Relaxed structures from a DFT study of these cases:
- an As dangling bond (backed by two Ga and one In) with added H near the interface of Al2O3 on In0.5Ga0.5As(110)
- an As dangling bond (backed by two Ga and one In) near the interface of Al2O3 on In0.5Ga0.5As(110)

They can include metastable forms and reference structures, such as a clean host or a free molecule. Learned potentials proposed many of the starting structures, and made any amorphous part.

A periodic cell (Al60As54Ga30H5In24O90, net moment 1 μB), relaxed in r2SCAN:
263
Lattice="11.849 0 0 0 12.4576 0 0.4713 -0.3127 30.4117" pbc="T T T"
As 1.653 4.148 0.077
As 1.678 8.23 0.137
As 7.363 8.27 0.168
As 1.626 12.411 0.274
As 7.839 4.161 0.416
Ga 3.129 6.184 0.447
Ga 9.081 1.909 0.636
Ga 2.791 2.088 0.671
Ga 8.908 6.472 0.653
Ga 8.948 10.029 0.717
Ga 2.779 10.298 0.759
As 7.749 12.28 0.777
H 8.567 12.296 2.052
In 0.243 4.136 2.303
As 4.486 2.112 2.414
In 0.332 8.221 2.388
In 6.137 4.172 2.473
As 10.482 6.221 2.519
In 6.076 8.215 2.461
In 0.184 12.348 2.469
As 10.518 2.032 2.601
As 4.449 6.166 2.559
As 10.486 10.22 2.606
As 4.423 10.264 2.583
In 5.871 12.401 2.673
Ga 3.076 2.056 4.452
As 1.708 4.118 4.532
Ga 9.04 2.019 4.622
As 7.747 4.138 4.551
Ga 3.141 6.154 4.636
Ga 9.099 6.209 4.597
As 1.757 8.22 4.601
As 7.654 8.238 4.578
Ga 9.05 10.287 4.621
As 1.747 12.403 4.595
As 7.681 12.369 4.606
Ga 3.087 10.31 4.665
As 4.758 2.024 6.218
In 6.17 4.172 6.635
In 0.149 -0.037 6.689
As 10.374 2.015 6.712
In 0.142 4.078 6.656
As 4.455 6.145 6.723
As 10.395 6.162 6.71
In 0.13 8.246 6.665
In 6.055 8.228 6.679
As 4.462 10.322 6.715
As 10.391 10.337 6.697
In 6.143 12.329 6.707
H 3.916 2.045 7.698
As 1.677 -0.08 8.823
As 7.641 -0.042 8.84
Ga 9.022 2.022 8.806
As 1.653 4.12 8.815
As 7.642 4.084 8.805
Ga 3.067 6.161 8.785
Ga 9.021 6.166 8.797
As 1.714 8.248 8.756
As 7.658 8.243 8.76
Ga 3.08 10.323 8.779
Ga 9.014 10.333 8.767
Ga 2.939 2.03 9.113
As 4.45 6.163 10.822
In 6.057 8.228 10.844
As 4.474 10.314 10.802
In 11.935 -0.076 10.903
In 6.021 -0.04 10.925
As 10.352 2.02 10.903
In 6.039 4.09 10.903
In 11.943 4.101 10.924
As 10.353 6.179 10.9
In 11.968 8.253 10.852
As 10.328 10.311 10.851
As 4.426 2.025 11.053
As 1.747 -0.09 12.948
Ga 3.097 6.165 12.88
As 1.746 8.252 12.907
Ga 3.145 10.319 12.871
Ga 8.889 10.34 12.862
As 7.577 -0.018 13.025
Ga 8.968 2.027 12.981
As 1.749 4.086 12.976
As 7.597 4.108 13.02
Ga 8.977 6.176 12.973
As 7.586 8.225 12.968
Ga 3.104 2.001 13.129
In 11.837 -0.121 14.881
In 11.934 8.321 14.945
As 10.25 10.283 14.862
As 4.558 10.392 14.886
As 10.443 2.043 14.986
As 4.361 6.158 14.991
As 10.417 6.172 15.006
In 5.999 4.089 15.142
In 12.024 4.103 15.061
In 5.978 8.212 15.057
As 4.45 2.001 15.236
In 6.222 -0.013 15.325
Ga 2.598 6.461 16.7
Ga 3.004 10.326 16.749
As 1.59 -0.078 16.942
Ga 8.909 10.265 16.928
As 7.916 3.839 16.997
Ga 9.008 6.03 17.02
Ga 2.787 2.041 17.061
As 7.56 8.065 17.176
As 1.368 8.494 17.155
Ga 9.584 1.77 17.314
As 1.484 4.269 17.341
As 7.805 -0.021 17.45
H 3.972 10.444 17.997
H 7.153 3.984 18.3
O 3.58 6.637 18.334
O 10.323 9.982 18.286
O 10.802 2.813 18.461
O 3.393 1.44 18.925
O 9.967 5.54 18.865
O 10.46 0.48 19.04
O 4.972 4.058 19.145
Al 11.332 4.431 19.095
Al 10.975 11.338 19.202
Al 2.094 0.133 19.304
Al 3.781 5.277 19.407
Al 3.855 7.84 19.587
Al 7.031 8.434 19.619
O 5.154 9.02 19.582
Al 9.732 9.096 19.723
O 8.038 9.864 19.684
O 0.779 11.174 19.743
O 8.755 7.654 19.884
Al 11.161 1.816 19.97
Al 4.018 2.677 20.009
O 6.256 11.556 20.072
O 2.769 4.075 20.245
O 1.098 1.355 20.287
Al 8.993 6.02 20.261
Al 4.845 10.605 20.333
O 3.188 11.273 20.262
O 5.929 2.291 20.423
Al 6.237 4.008 20.399
O 0.705 5.697 20.423
O 2.29 8.359 20.357
O 7.34 5.381 20.545
O 4.512 6.49 20.532
Al 1.875 10.1 20.544
O 10.941 3.6 20.747
O 11.279 8.536 20.666
Al 6.306 0.666 20.764
O 10.059 10.738 20.762
Al 8.09 11.189 20.764
Al 0.779 7.389 20.902
O 8.038 0.516 21.11
O 6.686 7.939 21.394
Al 1.651 4.607 21.506
Al 5.93 6.312 21.614
O 10.662 1.183 21.695
O 3.542 2.141 21.693
Al 1.851 1.778 21.813
O 5.438 4.49 21.925
O 9.821 5.923 21.881
Al 11.167 9.947 21.974
O 5.236 0.404 22.086
O 4.965 10.176 22.107
Al 9.003 1.397 22.235
O 1.176 9.959 22.16
Al 10.208 4.191 22.252
O 7.747 10.474 22.395
O 1.131 3.193 22.539
Al 6.444 9.246 22.55
O 8.738 3.132 22.608
O 2.615 5.433 22.727
O 0.561 7.077 22.716
O 1.412 0.489 22.976
Al 4.817 1.967 23.008
Al 10.62 7.146 23.008
Al 11.464 0.414 23.067
O 5.19 6.588 23.183
O 10.408 8.875 23.178
Al 4.749 11.596 23.242
Al 4.315 5.022 23.348
O 11.022 11.235 23.3
O 8.927 0.426 23.716
O 11.123 4.377 23.738
Al 1.956 9.658 23.719
O 2.884 8.177 23.831
O 6.446 1.957 23.895
Al 1.954 6.616 23.921
Al 7.945 11.373 23.951
Al 7.59 3.295 24.11
O 4.27 3.412 24.061
O 3.2 10.886 24.141
O 4.088 0.726 24.171
O 6.124 8.734 24.186
O 6.246 11.673 24.199
Al 0.462 2.987 24.322
O 11.175 1.549 24.379
Al 4.518 7.647 24.414
Al 2.344 0.559 24.503
O 6.928 4.755 24.647
O 10.12 6.711 24.63
Al 10.703 10.029 24.598
O 3.589 6.025 24.919
O 0.687 9.679 24.914
O 2.058 2.232 24.973
O 8.847 10.258 24.958
Al 9.495 1.267 25.233
Al 5.996 0.658 25.279
O 8.816 2.911 25.349
Al 11.228 5.332 25.276
O 0.898 6.398 25.395
Al 3.687 2.789 25.596
O 12.09 3.839 25.879
Al 6.545 8.516 25.904
O 7.714 0.46 25.966
Al 3.325 11.014 25.976
O 2.067 -0.202 26.062
O 7.516 7.018 26.069
O 4.811 8.186 26.136
Al 9.266 7.033 26.16
O 5.022 1.809 26.344
Al 6.848 5.315 26.278
O 4.924 11.474 26.326
O 10.761 10.32 26.369
Al 3.775 5.609 26.65
O 2.988 3.988 26.754
O 10.184 5.646 26.768
O 2.515 9.706 26.831
Al 0.645 9.951 26.768
Al 8.974 10.101 26.788
O 10.077 1.407 26.883
O 7.127 9.824 26.933
O 5.371 5.437 27.071
Al 1.178 6.825 27.141
Al 8.982 3.055 27.15
Al 1.32 3.674 27.288
O 9.442 8.372 27.288
O 2.896 6.962 27.437
O 7.734 4.319 27.476
Al 3.729 8.567 27.536
O 12.143 8.282 27.578
Al 7.923 0.345 27.732
Al 5.754 10.741 27.707
Al 1.763 0.318 27.842
O 0.941 1.968 27.821
O 0.732 5.287 27.951
O 0.49 11.459 27.95
O 9.073 11.467 27.982
Al 4.975 1.23 28.089
Al 11.085 1.852 28.237
O 6.283 -0.113 28.309
O 3.394 0.609 28.271
O 8.031 2 28.267
O 10.404 3.503 28.309
Al 10.849 5.209 28.355
O 4.728 9.593 28.501
Al 10.662 8.255 28.617
Al 10.723 11.481 28.787
Al 6.955 3.34 28.853
O 5.43 2.596 29.031
O 10.513 6.611 29.351
O 10.703 0.709 29.502
O 10.59 9.811 29.485
H 4.695 5.868 29.734

A periodic cell (Al60As54Ga30H5In24O90, charge -1), relaxed in r2SCAN:
263
Lattice="11.849 0 0 0 12.4576 0 0.4713 -0.3127 30.4117" pbc="T T T"
As 1.646 4.14 0.104
As 1.629 8.249 0.158
As 7.348 8.269 0.164
As 1.624 12.451 0.287
As 7.809 4.16 0.432
Ga 3.094 6.205 0.463
Ga 9.057 1.917 0.659
Ga 8.887 6.469 0.665
Ga 8.922 10.033 0.723
Ga 2.767 2.111 0.812
Ga 2.738 10.314 0.787
As 7.717 12.291 0.784
H 8.526 12.301 2.065
In 0.223 4.141 2.333
In 0.279 8.234 2.42
In 6.117 4.179 2.514
As 10.441 6.216 2.542
In 6.05 8.223 2.459
In 0.155 12.362 2.48
As 10.486 2.042 2.62
As 4.453 2.128 2.562
As 4.425 6.175 2.56
As 10.438 10.246 2.623
As 4.397 10.271 2.584
In 5.84 12.409 2.692
As 1.694 4.124 4.546
Ga 3.039 2.034 4.619
As 7.671 4.129 4.622
Ga 3.119 6.173 4.648
Ga 9.034 6.203 4.622
As 1.732 8.235 4.605
As 7.628 8.257 4.574
As 1.696 12.39 4.607
As 7.609 -0.046 4.652
Ga 9.003 2.037 4.651
Ga 3.068 10.324 4.681
Ga 8.996 10.327 4.651
As 4.455 1.995 6.613
In 11.94 4.094 6.634
As 10.381 1.991 6.705
In 6.033 4.083 6.722
As 4.439 6.17 6.714
As 10.367 6.188 6.7
In 6.038 8.238 6.681
In 0.104 8.268 6.671
As 4.443 10.318 6.723
As 10.367 10.357 6.698
In 0.188 -0.062 6.784
In 6.041 -0.069 6.76
As 7.644 -0.028 8.829
As 1.86 0.152 8.764
Ga 9.032 2.045 8.796
Ga 3.537 2.71 8.808
H 4.622 3.932 8.807
As 7.665 4.101 8.797
As 1.617 4.218 8.761
Ga 3.025 6.243 8.761
Ga 9.017 6.175 8.795
As 1.694 8.326 8.751
As 7.65 8.251 8.762
Ga 9.001 10.343 8.767
Ga 2.992 10.438 8.752
In 0.191 -0.056 10.753
As 4.435 6.183 10.806
In 6.034 8.244 10.836
In 11.961 8.28 10.842
As 4.457 10.328 10.761
As 10.359 10.361 10.829
In 6.034 -0.051 10.913
As 10.38 2.001 10.88
In 6.023 4.09 10.867
In 11.957 4.085 10.897
As 10.377 6.183 10.888
As 4.453 2.004 11.013
Ga 3.16 10.341 12.841
Ga 8.919 10.369 12.838
As 1.732 -0.09 12.913
Ga 8.982 2.05 12.94
As 1.769 4.096 12.948
Ga 3.103 6.193 12.856
As 7.611 8.248 12.939
As 1.75 8.276 12.899
As 7.595 -0.001 13.015
As 7.616 4.136 12.993
Ga 8.998 6.192 12.955
Ga 3.095 1.986 13.056
In 11.843 -0.109 14.852
As 10.457 2.063 14.948
In 11.962 8.348 14.947
As 10.259 10.295 14.86
As 4.574 10.406 14.865
In 12.046 4.116 15.029
As 4.371 6.173 14.972
As 10.444 6.194 14.997
In 5.998 8.226 15.024
In 5.996 4.093 15.087
As 4.449 2.002 15.184
In 6.24 0 15.308
Ga 2.618 6.471 16.687
Ga 3.041 10.349 16.741
As 1.591 -0.078 16.93
Ga 8.923 10.281 16.923
Ga 2.797 2.034 17.03
As 7.904 3.87 16.969
Ga 9.021 6.05 16.992
Ga 9.547 1.838 17.24
As 7.567 8.077 17.163
As 1.406 8.513 17.159
As 1.495 4.269 17.329
As 7.822 0.006 17.447
H 4.015 10.497 17.987
H 7.178 3.988 18.296
O 3.593 6.628 18.329
O 10.331 9.97 18.287
O 10.791 2.79 18.441
O 3.403 1.433 18.913
O 9.975 5.53 18.856
O 10.453 0.452 19.081
O 4.98 4.047 19.142
Al 11.325 4.403 19.064
Al 10.986 11.323 19.204
Al 2.101 0.128 19.29
Al 3.784 5.264 19.396
Al 3.862 7.828 19.583
Al 7.039 8.425 19.608
O 5.159 9.009 19.576
Al 9.739 9.084 19.723
O 8.046 9.855 19.682
O 0.792 11.159 19.738
O 8.763 7.643 19.883
Al 11.157 1.797 19.957
Al 4.024 2.665 20.002
O 6.267 11.547 20.067
O 2.779 4.063 20.244
O 1.103 1.347 20.278
Al 9.004 6.008 20.253
Al 4.853 10.598 20.32
O 3.197 11.268 20.261
O 5.937 2.282 20.423
Al 6.244 3.999 20.395
O 0.726 5.694 20.432
O 2.304 8.351 20.365
O 7.349 5.37 20.542
O 4.516 6.476 20.529
Al 1.888 10.092 20.544
O 10.943 3.589 20.728
O 11.288 8.521 20.67
Al 6.316 0.656 20.76
O 10.065 10.715 20.768
Al 8.106 11.181 20.76
Al 0.794 7.381 20.909
O 8.045 0.505 21.118
O 6.69 7.929 21.388
Al 1.663 4.598 21.503
Al 5.936 6.303 21.609
O 10.672 1.188 21.707
O 3.547 2.129 21.69
Al 1.854 1.769 21.804
O 5.448 4.48 21.924
O 9.831 5.911 21.876
Al 11.177 9.932 21.974
O 5.243 0.395 22.082
O 4.973 10.168 22.1
Al 9.011 1.389 22.237
Al 10.221 4.177 22.242
O 1.186 9.949 22.16
O 7.756 10.464 22.392
O 1.136 3.184 22.535
Al 6.45 9.238 22.542
O 8.746 3.126 22.609
O 2.623 5.421 22.731
O 0.57 7.071 22.724
O 1.417 0.482 22.972
Al 4.823 1.955 23.005
Al 10.628 7.134 23.006
Al 11.469 0.405 23.07
O 5.197 6.578 23.18
O 10.414 8.863 23.18
Al 4.755 11.586 23.238
Al 4.324 5.011 23.346
O 11.031 11.224 23.299
O 8.936 0.418 23.719
O 11.129 4.365 23.735
Al 1.964 9.648 23.721
O 2.892 8.166 23.831
O 6.452 1.948 23.894
Al 1.962 6.605 23.924
Al 7.953 11.364 23.945
Al 7.597 3.285 24.11
O 4.277 3.401 24.059
O 3.208 10.876 24.142
O 4.092 0.715 24.168
O 6.131 8.725 24.18
O 6.255 11.666 24.192
Al 0.469 2.977 24.321
O 11.184 1.537 24.387
Al 4.526 7.637 24.41
Al 2.347 0.55 24.5
O 6.933 4.744 24.649
O 10.126 6.698 24.629
Al 10.711 10.019 24.596
O 3.597 6.015 24.92
O 0.693 9.663 24.913
O 2.066 2.224 24.97
O 8.854 10.249 24.955
Al 9.502 1.258 25.238
Al 6 0.643 25.282
Al 11.234 5.321 25.276
O 8.822 2.903 25.351
O 0.904 6.387 25.398
Al 3.693 2.78 25.595
O 12.096 3.829 25.879
Al 6.552 8.508 25.899
O 7.72 0.452 25.967
Al 3.329 11.017 25.982
O 2.055 -0.214 26.054
O 7.523 7.009 26.067
O 4.82 8.173 26.132
Al 9.274 7.024 26.161
O 5.027 1.8 26.343
Al 6.854 5.306 26.28
O 4.937 11.465 26.311
O 10.768 10.316 26.364
Al 3.778 5.601 26.652
O 2.991 3.979 26.754
O 10.191 5.635 26.768
O 2.521 9.7 26.828
Al 0.65 9.943 26.769
Al 8.982 10.094 26.786
O 10.082 1.403 26.889
O 7.135 9.816 26.927
O 5.375 5.428 27.07
Al 1.18 6.817 27.146
Al 8.986 3.046 27.155
Al 1.323 3.663 27.292
O 9.45 8.366 27.285
O 2.899 6.956 27.435
O 7.738 4.31 27.477
Al 3.736 8.559 27.53
O 12.144 8.275 27.578
Al 7.928 0.338 27.735
Al 5.761 10.734 27.7
O 0.944 1.957 27.825
Al 1.762 0.303 27.852
O 0.735 5.277 27.955
O 0.494 11.442 27.959
O 9.078 11.459 27.98
Al 4.973 1.217 28.09
O 3.407 0.557 28.237
Al 11.087 1.842 28.249
O 6.288 -0.122 28.305
O 8.034 1.993 28.27
O 10.408 3.496 28.314
Al 10.851 5.202 28.361
O 4.738 9.584 28.487
Al 10.664 8.249 28.625
Al 10.724 11.473 28.797
Al 6.954 3.331 28.858
O 5.429 2.585 29.026
O 10.509 6.604 29.351
O 10.7 0.696 29.506
O 10.583 9.805 29.49
H 4.633 5.901 29.723

A periodic cell (Al60As54Ga30H5In24O90, charge -1), relaxed in r2SCAN:
263
Lattice="11.849 0 0 0 12.4576 0 0.4713 -0.3127 30.4117" pbc="T T T"
As 1.654 4.144 0.11
As 1.629 8.255 0.161
As 7.353 8.267 0.163
As 1.634 0.008 0.29
As 7.805 4.159 0.448
Ga 3.099 6.211 0.46
Ga 9.059 1.925 0.664
Ga 8.889 6.464 0.669
Ga 8.919 10.037 0.72
Ga 2.778 2.123 0.834
Ga 2.736 10.32 0.794
As 7.719 12.298 0.783
H 8.53 12.305 2.063
In 0.223 4.146 2.334
In 0.263 8.236 2.414
As 4.439 6.171 2.548
In 6.057 8.223 2.459
In 0.147 12.376 2.471
As 4.467 2.144 2.585
As 10.477 2.057 2.632
In 6.153 4.186 2.574
As 10.43 6.209 2.556
As 4.414 10.278 2.577
As 10.436 10.255 2.618
In 5.847 12.422 2.696
As 1.701 4.13 4.547
Ga 3.051 2.045 4.636
Ga 3.119 6.181 4.618
Ga 9.007 6.15 4.638
As 1.742 8.248 4.582
As 7.647 8.248 4.566
Ga 8.993 10.33 4.643
As 1.722 12.392 4.581
As 7.621 -0.031 4.652
Ga 8.971 2.092 4.656
Ga 3.087 10.321 4.667
As 7.572 4.127 4.766
In 0.128 8.285 6.647
In 0.144 -0.052 6.677
As 4.406 1.972 6.683
As 10.405 2.018 6.681
In 0.136 4.112 6.664
As 4.421 6.235 6.687
As 10.41 6.204 6.681
In 6.074 8.251 6.672
As 4.473 10.329 6.71
As 10.363 10.351 6.692
In 6.06 -0.044 6.757
In 5.876 4.102 7.04
As 1.689 8.292 8.749
As 1.718 -0.03 8.769
As 7.663 -0.01 8.828
Ga 9.106 2.029 8.791
Ga 3.106 2.064 8.805
H 4.872 4.026 8.793
As 1.721 4.126 8.761
As 7.841 4.117 8.794
Ga 3.07 6.22 8.758
Ga 9.112 6.205 8.791
As 7.677 8.247 8.761
Ga 3.07 10.35 8.752
Ga 9 10.352 8.766
In 5.881 4.103 10.562
As 4.417 6.245 10.827
In 6.065 8.257 10.839
As 4.483 10.339 10.777
As 10.35 10.349 10.836
In 11.991 -0.054 10.861
In 6.045 -0.024 10.91
As 4.4 1.985 10.937
As 10.402 2.024 10.896
In 11.999 4.101 10.867
As 10.418 6.197 10.901
In 11.983 8.294 10.861
As 7.517 4.125 12.835
Ga 8.909 10.369 12.846
As 1.746 -0.091 12.944
Ga 8.946 2.094 12.924
As 1.776 4.102 12.945
Ga 8.965 6.138 12.928
Ga 3.101 6.203 12.88
As 7.623 8.235 12.944
As 1.754 8.288 12.919
Ga 3.171 10.337 12.855
As 7.597 0.01 13.012
Ga 3.102 1.992 13.036
In 11.828 -0.097 14.868
As 10.441 2.077 14.927
In 11.934 8.338 14.943
As 10.251 10.302 14.865
As 4.581 10.404 14.877
In 6.023 4.09 15.006
In 12.044 4.117 15.022
As 4.378 6.165 14.982
As 10.421 6.18 14.973
In 6 8.22 15.022
As 4.456 2.011 15.164
In 6.241 0.008 15.308
Ga 2.615 6.462 16.688
Ga 3.021 10.327 16.735
As 1.596 -0.08 16.927
As 7.89 3.883 16.935
Ga 8.92 10.288 16.932
Ga 2.803 2.033 17.018
Ga 9.016 6.054 16.983
Ga 9.523 1.867 17.215
As 7.567 8.082 17.163
As 1.386 8.492 17.151
As 1.491 4.26 17.325
As 7.822 0.018 17.448
H 3.979 10.454 17.994
H 7.117 3.99 18.233
O 3.589 6.628 18.331
O 10.333 9.968 18.29
O 10.775 2.781 18.434
O 9.972 5.526 18.848
O 3.406 1.433 18.907
O 10.451 0.44 19.096
O 4.984 4.047 19.146
Al 11.316 4.392 19.052
Al 10.991 11.317 19.21
Al 2.103 0.129 19.288
Al 3.788 5.265 19.399
Al 3.866 7.83 19.583
Al 7.043 8.424 19.611
O 5.165 9.01 19.579
Al 9.743 9.081 19.726
O 8.05 9.854 19.685
O 0.8 11.156 19.735
O 8.765 7.64 19.883
Al 11.152 1.791 19.954
Al 4.026 2.663 20
O 6.272 11.546 20.069
O 2.783 4.062 20.242
Al 9.007 6.004 20.25
O 1.103 1.347 20.274
Al 4.858 10.598 20.328
O 3.204 11.271 20.264
O 5.94 2.28 20.426
Al 6.245 3.997 20.401
O 0.733 5.697 20.436
O 2.309 8.354 20.364
O 7.352 5.366 20.538
O 4.521 6.478 20.528
Al 1.895 10.095 20.547
O 10.941 3.587 20.72
O 11.292 8.518 20.673
Al 6.319 0.654 20.763
O 10.07 10.709 20.773
Al 8.112 11.18 20.764
Al 0.8 7.381 20.911
O 8.048 0.503 21.123
O 6.696 7.928 21.39
Al 1.667 4.599 21.502
Al 5.939 6.303 21.61
O 10.675 1.192 21.713
O 3.548 2.126 21.688
Al 1.854 1.768 21.802
O 5.452 4.482 21.928
O 9.835 5.909 21.873
Al 11.181 9.928 21.978
O 5.245 0.393 22.084
O 4.977 10.165 22.105
Al 9.013 1.39 22.242
Al 10.225 4.175 22.239
O 1.19 9.949 22.163
O 7.76 10.462 22.395
O 1.137 3.184 22.532
Al 6.455 9.235 22.546
O 8.748 3.126 22.611
O 2.627 5.42 22.733
O 0.574 7.071 22.727
O 1.419 0.482 22.972
Al 4.824 1.953 23.005
Al 10.631 7.132 23.005
Al 11.47 0.404 23.073
O 5.199 6.578 23.181
O 10.418 8.86 23.184
Al 4.759 11.585 23.241
Al 4.327 5.011 23.35
O 11.035 11.223 23.302
O 8.94 0.418 23.724
O 11.131 4.364 23.733
Al 1.967 9.647 23.724
O 2.895 8.165 23.834
O 6.455 1.947 23.895
Al 1.964 6.604 23.925
Al 7.957 11.363 23.948
Al 7.599 3.284 24.114
O 4.279 3.399 24.059
O 3.211 10.876 24.145
O 4.094 0.715 24.169
O 6.137 8.723 24.184
O 6.26 11.666 24.194
Al 0.471 2.976 24.32
O 11.187 1.536 24.391
Al 4.529 7.636 24.413
Al 2.348 0.55 24.5
O 10.127 6.695 24.628
Al 10.714 10.018 24.6
O 6.932 4.742 24.656
O 3.601 6.013 24.922
O 0.695 9.661 24.916
O 2.068 2.224 24.969
O 8.857 10.248 24.958
Al 9.505 1.259 25.243
Al 6.003 0.643 25.284
Al 11.235 5.318 25.275
O 8.824 2.903 25.355
O 0.906 6.385 25.399
Al 3.696 2.778 25.595
O 12.098 3.827 25.878
Al 6.556 8.505 25.903
O 7.722 0.454 25.972
Al 3.331 11.019 25.985
O 2.054 -0.215 26.053
O 7.526 7.006 26.072
O 4.822 8.171 26.134
Al 9.277 7.022 26.162
O 5.029 1.799 26.344
Al 6.856 5.303 26.287
O 4.941 11.464 26.311
O 10.772 10.317 26.367
Al 3.781 5.599 26.654
O 2.993 3.977 26.754
O 10.194 5.634 26.769
O 2.524 9.7 26.83
Al 0.653 9.942 26.771
Al 8.985 10.093 26.788
O 10.084 1.403 26.893
O 7.138 9.814 26.929
O 5.377 5.428 27.076
Al 1.181 6.815 27.146
Al 8.987 3.045 27.161
Al 1.325 3.661 27.289
O 9.454 8.365 27.285
O 2.9 6.955 27.435
O 7.738 4.308 27.486
Al 3.738 8.558 27.531
O 12.146 8.273 27.579
Al 7.93 0.337 27.739
Al 5.763 10.732 27.701
O 0.947 1.957 27.826
Al 1.764 0.302 27.852
O 0.738 5.274 27.956
O 0.498 11.44 27.963
O 9.08 11.458 27.982
Al 4.974 1.214 28.092
O 3.41 0.547 28.232
O 6.289 -0.124 28.306
Al 11.09 1.842 28.253
O 8.037 1.991 28.278
O 10.41 3.495 28.318
Al 10.854 5.201 28.363
O 4.74 9.583 28.488
Al 10.666 8.248 28.627
Al 10.727 11.473 28.798
Al 6.955 3.327 28.869
O 5.429 2.58 29.031
O 10.514 6.603 29.353
O 10.705 0.695 29.509
O 10.585 9.805 29.49
H 4.629 5.913 29.712
